Relaxed structures from a DFT study of interstitial O in amorphous In-Zn oxide (In:Zn = 1:1)

They can include metastable forms and reference structures, such as a clean host or a free molecule. Learned potentials proposed many of the starting structures, and made any amorphous part.

A periodic cell (In36O90Zn36), relaxed in r2SCAN:
162
Lattice="12.7562 0 0 0 12.7562 0 0 0 12.7562" pbc="T T T"
O 0.51 7.172 0.182
In 4.726 7.624 0.247
In 8.974 0.932 0.34
O 10.892 12.351 0.337
O 2.144 3.833 0.585
O 6.858 1.618 0.662
O 3.919 11.119 0.707
O 6.905 7.398 0.79
O 3.47 1.068 0.892
Zn 4.108 4.392 0.915
In 5.453 12.711 0.939
In 10.818 4.198 1.079
In 11.136 10.373 1.121
In 2.038 12.244 1.14
O 0.641 10.497 1.236
O 6.648 10.904 1.216
O 10.41 2.168 1.253
O 3.632 6.158 1.251
O 10.641 6.283 1.298
O 9.211 9.545 1.291
Zn 11.799 0.79 1.582
O 7.696 4.739 1.639
Zn 6.745 3.102 1.91
O 0.836 1.283 1.972
Zn 5.022 10.225 2.229
O 8.664 0.274 2.253
In 12.705 6.758 2.278
O 4.879 8.312 2.266
O 11.779 8.633 2.446
In 1.536 3.374 2.498
O 4.856 3.403 2.472
O 12.641 4.605 2.457
In 8.275 11.058 2.632
Zn 3.92 1.725 2.714
In 6.763 7.42 2.93
O 1.681 7.871 2.934
O 5.063 0.236 3.095
In 3.487 6.976 3.193
In 0.891 9.747 3.182
O 10.205 3.786 3.333
In 9.827 8.609 3.314
O 10.355 10.704 3.25
In 9.705 1.693 3.413
Zn 8.599 4.885 3.351
O 1.984 11.701 3.36
O 8.739 6.823 3.462
O 7.648 9.252 3.533
O 11.471 0.448 3.616
O 7.58 2.411 3.594
Zn 6.717 0.626 3.979
O 2.477 2.063 4.004
O 2.545 4.868 4.048
O 5.328 6.111 3.969
In 0.765 0.709 4.105
Zn 4.535 4.326 4.116
O 4.874 10.334 4.133
Zn 3.757 11.817 4.364
In 11.767 4.502 4.478
O 12.628 6.419 4.57
O 7.679 11.808 4.58
Zn 11.242 11.481 4.749
O 12.67 9.721 4.998
O 0.109 2.728 5.071
In 6.616 9.98 5.269
O 8.336 4.895 5.364
Zn 1.702 6.381 5.486
Zn 8.776 6.822 5.487
O 10.055 8.338 5.535
O 9.508 1.614 5.608
In 7.775 2.924 5.615
O 3.288 7.524 5.581
Zn 5.154 6.944 5.75
O 6.906 7.822 5.685
Zn 11.961 7.951 5.662
In 2.152 3.347 5.758
O 4.443 3.36 5.884
O 0.45 12.38 5.926
O 6.698 1.123 5.988
O 3.627 12.687 6.132
Zn 4.828 1.422 6.307
Zn 11.277 2.269 6.288
Zn 1.029 10.43 6.331
In 8.492 12.522 6.449
O 11.028 4.268 6.482
O 10.429 11.493 6.519
O 1.647 5.027 6.913
O 8.003 10.477 6.935
Zn 1.91 0.307 7.018
Zn 9.75 9.616 7.049
O 5.293 9.987 6.98
Zn 3.736 8.734 7.127
O 12.578 7.14 7.322
Zn 7.278 7.054 7.437
O 2.621 10.347 7.351
Zn 9.313 4.522 7.486
Zn 12.413 5.23 7.471
O 2.038 2.194 7.552
O 7.228 3.483 7.563
In 5.326 4.299 7.573
O 5.511 6.297 7.618
O 9.04 6.387 7.764
O 11.441 1.344 7.94
O 12.717 10.085 8.032
In 4.359 11.611 8.013
In 11.861 11.994 7.992
O 4.921 1.033 8.318
Zn 6.795 9.921 8.297
O 8.202 0.469 8.522
Zn 6.766 1.822 8.586
O 1.014 12.684 8.785
Zn 1.977 4.769 8.87
Zn 3.503 2.123 9.002
O 0.026 4.081 9.034
O 3.871 4.065 9.022
O 4.032 8.245 9.03
In 12.131 8.217 8.999
O 7.369 8.264 8.992
O 10.184 9.05 8.971
In 0.416 2.022 9.127
Zn 1.683 10.28 9.085
O 9.632 3.529 9.214
In 9.956 1.349 9.534
O 5.88 11.096 9.475
In 9.118 7.242 9.722
In 5.794 7.406 9.948
O 3.199 11.29 9.907
O 10.925 12.055 9.922
O 6.444 3.049 10.142
O 11.162 6.565 10.178
O 1.044 8.767 10.198
Zn 8.101 4.033 10.391
In 2.76 7.461 10.431
In 7.392 12.186 10.402
O 2.251 1.901 10.469
In 11.223 4.244 10.52
O 1.803 5.696 10.52
Zn 2.057 12.706 10.518
O 7.407 5.913 10.558
Zn 10.268 10.315 10.573
O 11.692 1.919 10.704
Zn 4.884 4.465 10.681
O 8.559 1.055 11.12
O 4.571 6.329 11.218
O 8.492 10.663 11.247
In 4.538 10.639 11.383
Zn 11.977 0.05 11.48
O 5.812 8.961 11.608
O 5.636 12.697 11.575
Zn 6.029 1.982 11.694
O 9.123 7.68 11.811
O 9.42 4.382 11.928
O 11.566 9.386 11.966
O 1.013 12.233 12.012
O 3.085 8.826 12.05
O 4.616 3.301 12.162
In 11.199 7.2 12.245
Zn 2.856 2.338 12.263
O 12.166 4.627 12.279
Zn 1.217 5.273 12.32
In 0.994 9.194 12.343
In 7.723 9.265 12.615
In 8.174 5.929 12.713
